Relaxed surfaces of Bi2Te3 (R-3m)

Miller indices refer to the conventional cell with roughly a = 4.3 Å, c = 29.8 Å. A slab's termination, or an adsorbate's site, needn't be the most stable one. Unless it was free, the lattice is the bulk crystal's, which may come from another functional.

A (0001) slab (2 Bi and 3 Te atoms), relaxed in r2SCAN+D3(BJ):
5
Lattice="4.3923 0 0 -2.1961 3.8038 0 0 0 21.9585" pbc="T T F"
Te 0 0 7.226
Bi 2.196 1.268 8.935
Te 0 2.536 10.979
Bi 0 0 13.023
Te 2.196 1.268 14.732

A (0001) slab (4 Bi and 6 Te atoms), relaxed in r2SCAN+D3(BJ) with the first 6 atoms held:
10
Lattice="4.3923 0 0 -2.1961 3.8038 0 0 0 32.4484" pbc="T T F"
Te 0 2.536 10.979
Bi 0 0 13.02
Te 2.196 1.268 14.728
Te 0 2.536 17.72
Bi 0 0 19.429
Te 2.196 1.268 21.469
Te 0 0 7.226
Bi 2.196 1.268 8.933
Bi 0 2.536 23.515
Te 0 0 25.222
